Relaxed surfaces of PtBa (P63/mmc)

Miller indices refer to the conventional cell with roughly a = 5.1 Å, c = 5.4 Å. A slab's termination, or an adsorbate's site, needn't be the most stable one. Unless it was free, the lattice is the bulk crystal's, which may come from another functional.

A (10-10) slab (8 Ba and 8 Pt atoms), relaxed in r2SCAN+rVV10:
16
Lattice="5.0439 0 0 0 5.4235 0 0 0 31.8165" pbc="T T F"
Ba 0 4.068 7.935
Pt 2.522 0.013 9.333
Pt 2.522 2.699 9.333
Ba 0 1.356 10.817
Ba 2.522 4.068 12.242
Pt 0 2.714 13.725
Pt 0 5.421 13.725
Ba 2.522 1.356 15.169
Ba 0 4.068 16.647
Pt 2.522 0.002 18.092
Pt 2.522 2.71 18.092
Ba 0 1.356 19.575
Ba 2.522 4.068 21
Pt 0 2.725 22.484
Pt 0 5.41 22.484
Ba 2.522 1.356 23.882

A (10-12) slab (14 Ba and 14 Pt atoms), relaxed in r2SCAN+rVV10:
28
Lattice="5.0439 0 0 0 10.2828 0 0 0 30.3913" pbc="T T F"
Ba 2.522 9.421 7.797
Pt 0 1.19 8.433
Ba 2.522 3.224 8.38
Pt 2.522 6.37 8.55
Ba 0 6.016 10.111
Pt 0 2.879 10.556
Pt 2.522 8.052 10.653
Ba 0 9.973 11.027
Ba 2.522 2.363 12.471
Pt 0 4.291 12.879
Pt 2.522 9.454 12.922
Ba 2.522 6.248 13.268
Ba 0 8.913 14.84
Pt 2.522 0.58 15.196
Pt 0 5.721 15.196
Ba 0 2.529 15.551
Ba 2.522 5.194 17.123
Pt 2.522 1.988 17.469
Pt 0 7.151 17.512
Ba 2.522 9.079 17.921
Ba 0 1.469 19.364
Pt 2.522 3.39 19.738
Pt 0 8.563 19.835
Ba 0 5.426 20.28
Pt 2.522 5.072 21.842
Ba 2.522 8.218 22.012
Pt 0 10.252 21.958
Ba 2.522 2.02 22.594

A (20-21) slab (28 Ba and 28 Pt atoms), relaxed in r2SCAN+rVV10:
56
Lattice="10.0878 0 0 2.5219 11.6934 0 0 0 29.9817" pbc="T T F"
Ba 2.501 4.397 8.17
Ba 7.586 4.394 8.161
Pt 10.08 0.126 8.338
Pt 5.04 2.644 9.073
Pt 10.092 2.662 9.052
Ba 2.574 0.689 9.728
Ba 7.515 0.706 9.738
Pt 10.08 5.156 9.943
Ba 7.582 8.989 9.923
Ba 2.519 9.207 9.858
Pt 5.051 5.147 9.977
Pt 5.086 7.57 10.939
Pt 10.055 7.568 10.973
Ba 2.511 5.8 11.846
Ba 7.579 5.702 11.888
Pt 5.091 10.068 11.864
Pt 10.046 10.095 11.866
Ba 10.097 2.679 12.139
Ba 5.035 2.702 12.169
Pt 2.525 0.878 12.957
Pt 7.566 0.889 12.985
Ba 2.523 10.775 13.703
Ba 7.567 10.783 13.74
Pt 2.518 3.389 14.007
Pt 7.567 3.365 14.053
Ba 5.062 7.752 14.126
Ba 10.073 7.761 14.142
Pt 2.521 5.93 14.965
Pt 7.567 5.899 15.016
Ba 10.102 4.068 15.84
Ba 5.026 4.077 15.856
Pt 2.521 8.464 15.928
Pt 7.57 8.44 15.975
Ba 2.52 1.046 16.241
Ba 7.565 1.054 16.279
Pt 2.522 10.941 16.997
Pt 7.563 10.951 17.025
Ba 5.052 9.127 17.813
Ba 10.078 9.15 17.843
Pt 10.129 1.734 18.116
Pt 4.997 1.761 18.118
Ba 7.576 6.029 18.136
Ba 2.509 6.127 18.094
Pt 5.002 4.259 19.042
Pt 10.12 4.261 19.008
Pt 5.037 6.683 20.005
Pt 10.096 6.673 20.039
Ba 7.569 2.622 20.124
Ba 2.506 2.84 20.059
Ba 2.573 11.123 20.244
Ba 7.514 11.14 20.254
Pt 5.048 9.186 20.909
Pt 10.084 9.167 20.929
Pt 7.573 0.01 21.644
Ba 2.502 7.435 21.82
Ba 7.587 7.432 21.812

A (21-30) slab (14 Ba and 14 Pt atoms), relaxed in r2SCAN+rVV10:
28
Lattice="5.4235 0 0 0 13.3449 0 0 0 26.8067" pbc="T T F"
Ba 4.068 12.475 8.057
Pt 2.718 9.762 8.643
Pt 5.418 9.762 8.643
Ba 1.356 7.065 8.759
Ba 4.068 3.61 9.461
Pt 0.015 0.978 10.24
Pt 2.697 0.978 10.24
Ba 1.356 11.521 10.797
Ba 4.068 8.605 11.205
Pt 0.002 5.677 11.491
Pt 2.709 5.677 11.491
Ba 1.356 2.889 12.369
Ba 4.068 0.069 13.012
Pt 0 10.485 13.403
Pt 2.712 10.485 13.403
Ba 1.356 7.557 13.794
Ba 4.068 4.737 14.438
Pt 2.714 1.949 15.316
Pt 5.421 1.949 15.316
Ba 1.356 12.365 15.602
Ba 4.068 9.45 16.009
Pt 2.727 6.647 16.567
Pt 5.409 6.647 16.567
Ba 1.356 4.015 17.345
Ba 4.068 0.561 18.047
Pt 0.006 11.209 18.164
Pt 2.706 11.209 18.164
Ba 1.356 8.496 18.75
